Relaxed structures from a DFT study of the aqueous cleavage of the Si-O bond of Si(OH)2F-OSi(OH)3 (a cluster model of SiO2) by HF with H3O⁺; 3 further explicit waters, its parts already together

They can include metastable forms and fragments. Learned potentials proposed many of the starting structures.

The reactants' complex (2 F, 15 H, 10 O and 2 Si atoms, charge +1, singlet), relaxed in B3LYP-D4 in a continuum of water:
29
pbc="F F F"
O -1.893 3.006 -0.835
Si -1.174 1.672 -0.245
O -1.331 0.35 -1.18
O -1.831 1.231 1.201
O 0.387 2.074 -0.084
Si 1.92 1.862 0.361
O 2.123 1.022 1.716
O 2.666 1.232 -0.951
F 2.54 3.309 0.661
F 1.18 -1.367 1.802
O 0.753 -2.402 -0.409
O -1.854 -2.175 -0.161
O -1.234 -1.152 2.165
O 1.011 -0.571 -2.222
H -2.843 3.002 -1.025
H -0.54 0.047 -1.694
H -2.083 1.916 1.842
H 1.786 0.081 1.772
H 3.599 0.973 -0.898
H -1.468 -0.202 1.928
H -1.596 -1.683 1.387
H -0.251 -2.486 -0.374
H 1.714 0.067 -1.956
H -1.94 -1.314 -0.631
H 1.015 -1.974 0.495
H -0.194 -1.233 2.084
H -2.577 -2.751 -0.458
H 1.18 -0.815 -3.145
H 0.936 -1.721 -1.146

The products' complex (2 F, 15 H, 10 O and 2 Si atoms, charge +1, singlet), relaxed in B3LYP-D4 in a continuum of water:
29
pbc="F F F"
O -1.69 1.638 -0.727
Si -2.13 0.271 0.085
O -3.715 0.238 0.468
O -1.243 0.145 1.461
O -1.913 -0.989 -0.904
Si 0.93 -2.73 0.926
O 1.549 -1.693 -0.146
O 0.037 -2.084 2.087
F 0.125 -3.866 0.136
F 2.131 -3.503 1.64
O 0.368 -1.114 -2.378
O 0.748 1.866 2.056
O 0.755 1.57 -1.985
O 2.11 0.884 0.066
H -1.866 2.505 -0.327
H -4.005 0.621 1.31
H -0.566 0.834 1.686
H 1.136 -1.575 -1.061
H -0.493 -1.26 1.895
H -0.149 1.75 -1.629
H 0.594 -0.167 -2.524
H 1.632 1.282 0.868
H 0.486 -1.577 -3.222
H 0.574 2.82 1.983
H -1.127 -1.05 -1.5
H 1.014 2.338 -2.518
H 1.128 1.734 2.941
H 1.963 -0.11 0.089
H 1.616 1.222 -0.776

An intermediate (2 F, 15 H, 10 O and 2 Si atoms, charge +1, singlet), relaxed in B3LYP-D4 in a continuum of water:
29
pbc="F F F"
O -1.634 -0.839 1.27
Si -1.031 0.562 1.901
O -1.511 0.823 3.435
O -1.666 1.771 0.995
O 0.555 0.395 1.762
Si 1.967 0.817 0.998
O 1.867 1.242 -0.634
O 3.4 0.672 1.82
F 1.85 2.441 1.463
F 2.134 -0.856 0.43
O 0.13 -2.385 0.133
O -1.932 1.472 -1.728
O 0.231 0.358 -2.408
O -0.17 -2.281 -2.441
H -2.584 -1.03 1.282
H -1.145 0.287 4.155
H -1.548 2.696 1.264
H 1.817 2.201 -0.774
H 3.81 -0.203 1.761
H 0.915 0.62 -1.693
H 0.119 -0.637 -2.428
H -0.63 -1.865 0.555
H 0.476 -2.81 -2.941
H -1.904 1.599 -0.75
H 0.96 -1.824 0.272
H -0.681 0.786 -2.138
H -2.72 0.933 -1.9
H -1.043 -2.529 -2.791
H -0.03 -2.413 -0.87

An intermediate (2 F, 15 H, 10 O and 2 Si atoms, charge +1, singlet), relaxed in B3LYP-D4 in a continuum of water:
29
pbc="F F F"
O -1.613 1.571 -0.666
Si -1.645 0.328 0.387
O -3.176 -0.197 0.521
O -1.009 0.852 1.801
O -0.65 -0.804 -0.321
Si 0.087 -2.329 0.506
O -0.989 -1.998 1.718
O 1.563 -1.576 0.334
F -0.427 -3.179 -0.779
F 0.733 -3.682 1.248
O -0.025 -0.683 -2.71
O 1.4 2.213 1.772
O 0.741 1.843 -2.12
O 2.229 0.88 -0.222
H -2.241 2.305 -0.581
H -3.365 -0.94 1.114
H -0.953 0.192 2.513
H -0.966 -2.575 2.496
H 2.328 -2.085 0.644
H 1.002 2.667 -2.56
H 0.3 0.243 -2.804
H 1.949 1.425 0.615
H -0.783 -0.767 -3.31
H 1.895 2.058 2.593
H -0.424 -0.742 -1.37
H -0.118 2.012 -1.672
H 0.519 1.794 1.907
H 1.946 -0.08 -0.057
H 1.691 1.253 -1
